Relaxed surfaces of Ti13N12Pt2 (I4/mmm)

Miller indices refer to the conventional cell with roughly a = 3.0 Å, c = 63.4 Å. A slab's termination, or an adsorbate's site, needn't be the most stable one. Unless it was free, the lattice is the bulk crystal's, which may come from another functional.

A (001) slab (12 N, 2 Pt and 13 Ti atoms), relaxed in r2SCAN with the first 20 atoms held:
27
Lattice="2.979 0 0 0 2.979 0 0 0 43.9383" pbc="T T F"
Ti 0 0 11.642
N 1.489 1.489 11.656
N 0 0 13.765
Ti 1.489 1.489 13.773
Ti 0 0 15.892
N 1.489 1.489 15.89
N 0 0 18.015
Ti 1.489 1.489 18.004
Ti 0 0 20.139
N 1.489 1.489 20.128
N 0 0 22.253
Ti 1.489 1.489 22.251
Ti 0 0 24.369
N 1.489 1.489 24.377
N 0 0 26.486
Ti 1.489 1.489 26.5
Ti 0 0 28.624
N 1.489 1.489 28.649
N 0 0 30.695
Ti 1.489 1.489 30.793
N 1.489 1.489 7.358
Ti 0 0 7.529
N 0 0 9.521
Ti 1.489 1.489 9.543
Pt 1.489 1.489 33.493
Ti 0 0 35.075
Pt 1.489 1.489 36.614

A (001) slab (12 N, 2 Pt and 13 Ti atoms), relaxed in r2SCAN with the first 14 atoms held:
27
Lattice="2.979 0 0 0 2.979 0 0 0 43.9383" pbc="T T F"
N 1.489 1.489 6.108
Ti 0 0 6.279
N 0 0 8.271
Ti 1.489 1.489 8.293
Ti 0 0 10.392
N 1.489 1.489 10.406
N 0 0 12.515
Ti 1.489 1.489 12.523
Ti 0 0 14.642
N 1.489 1.489 14.64
N 0 0 16.765
Ti 1.489 1.489 16.754
Ti 0 0 18.889
N 1.489 1.489 18.878
N 0 0 21.005
Ti 1.489 1.489 20.999
Ti 0 0 23.124
N 1.489 1.489 23.129
N 0 0 25.24
Ti 1.489 1.489 25.255
Ti 0 0 27.368
N 1.489 1.489 27.401
N 0 0 29.448
Ti 1.489 1.489 29.51
Pt 1.489 1.489 32.238
Ti 0 0 33.817
Pt 1.489 1.489 35.358

A (001) slab with F added as an adsorbate (1 F, 60 N, 10 Pt and 65 Ti atoms), relaxed in r2SCAN with the first 65 atoms held:
136
Lattice="2.979 5.958 0 -5.958 2.979 0 0 0 43.9383" pbc="T T F"
Pt -1.489 1.489 6.074
Pt -4.468 4.468 6.074
Pt -1.489 4.468 6.074
Pt 1.489 4.468 6.074
Pt -1.489 7.447 6.074
Ti 0 0 7.613
Ti -2.979 2.979 7.613
Ti 0 2.979 7.613
Ti -2.979 5.958 7.613
Ti 0 5.958 7.613
Pt -1.489 1.489 9.196
Pt -4.468 4.468 9.196
Pt -1.489 4.468 9.196
Pt 1.489 4.468 9.196
Pt -1.489 7.447 9.196
Ti -1.489 1.489 11.896
Ti -4.468 4.468 11.896
Ti -1.489 4.468 11.896
Ti 1.489 4.468 11.896
Ti -1.489 7.447 11.896
N 0 0 11.993
N -2.979 2.979 11.993
N 0 2.979 11.993
N -2.979 5.958 11.993
N 0 5.958 11.993
N -1.489 1.489 14.039
N -4.468 4.468 14.039
N -1.489 4.468 14.039
N 1.489 4.468 14.039
N -1.489 7.447 14.039
Ti 0 0 14.064
Ti -2.979 2.979 14.064
Ti 0 2.979 14.064
Ti -2.979 5.958 14.064
Ti 0 5.958 14.064
N 0 0 16.202
Ti -1.489 1.489 16.188
N -2.979 2.979 16.202
N 0 2.979 16.202
Ti -4.468 4.468 16.188
Ti -1.489 4.468 16.188
Ti 1.489 4.468 16.188
N -2.979 5.958 16.202
N 0 5.958 16.202
Ti -1.489 7.447 16.188
Ti 0 0 18.319
N -1.489 1.489 18.311
Ti -2.979 2.979 18.319
Ti 0 2.979 18.319
N -4.468 4.468 18.311
N -1.489 4.468 18.311
N 1.489 4.468 18.311
Ti -2.979 5.958 18.319
Ti 0 5.958 18.319
N -1.489 7.447 18.311
N 0 0 20.436
Ti -1.489 1.489 20.437
N -2.979 2.979 20.436
N 0 2.979 20.436
Ti -4.468 4.468 20.437
Ti -1.489 4.468 20.437
Ti 1.489 4.468 20.437
N -2.979 5.958 20.436
N 0 5.958 20.436
Ti -1.489 7.447 20.437
Ti 0 0 22.538
Ti -2.98 2.979 22.546
Ti 0 2.978 22.546
Ti -2.979 5.959 22.546
Ti 0.001 5.958 22.546
N -1.489 1.489 22.561
N -4.469 4.468 22.561
N -1.489 4.468 22.561
N 1.49 4.469 22.561
N -1.49 7.448 22.561
N 0 0 24.673
Ti -1.489 1.489 24.681
N -2.979 2.979 24.671
N 0 2.979 24.671
Ti -4.469 4.468 24.681
Ti -1.489 4.468 24.689
Ti 1.49 4.469 24.681
N -2.979 5.958 24.671
N 0 5.958 24.671
Ti -1.49 7.448 24.681
Ti 0 0 26.813
N -1.49 1.49 26.791
Ti -2.978 2.979 26.793
Ti 0 2.98 26.793
N -4.468 4.469 26.791
N -1.489 4.468 26.794
N 1.489 4.468 26.791
Ti -2.979 5.957 26.793
Ti -0.001 5.958 26.793
N -1.489 7.447 26.791
N 0 0 28.912
Ti -1.491 1.491 28.901
N -2.98 2.98 28.927
N -0.001 2.978 28.927
Ti -4.467 4.47 28.901
Ti -1.489 4.468 28.892
Ti 1.488 4.467 28.901
N -2.978 5.959 28.927
N 0.001 5.957 28.927
Ti -1.488 7.446 28.901
Ti 0 0 31
N -1.489 1.487 31.02
N -4.471 4.468 31.02
N -1.489 4.468 31.019
N 1.492 4.469 31.02
N -1.49 7.45 31.02
Ti -2.983 2.981 31.067
Ti -0.002 2.975 31.067
Ti -2.977 5.962 31.067
Ti 0.004 5.956 31.067
Ti -1.469 1.462 33.139
Ti -4.496 4.448 33.139
Ti -1.489 4.468 33.14
Ti 1.517 4.489 33.139
Ti -1.51 7.475 33.139
N 0 0 33.183
N -2.974 2.977 33.168
N 0.002 2.984 33.168
N -2.981 5.953 33.168
N -0.005 5.96 33.168
Ti -2.998 2.988 35.15
Ti -0.009 2.96 35.15
Ti 0.019 5.949 35.15
Ti -2.97 5.977 35.15
N -1.495 1.494 35.284
N -4.464 4.474 35.284
N -1.489 4.468 35.306
N 1.485 4.463 35.284
N -1.484 7.443 35.284
Ti 0 0 35.501
F 0 0 37.305
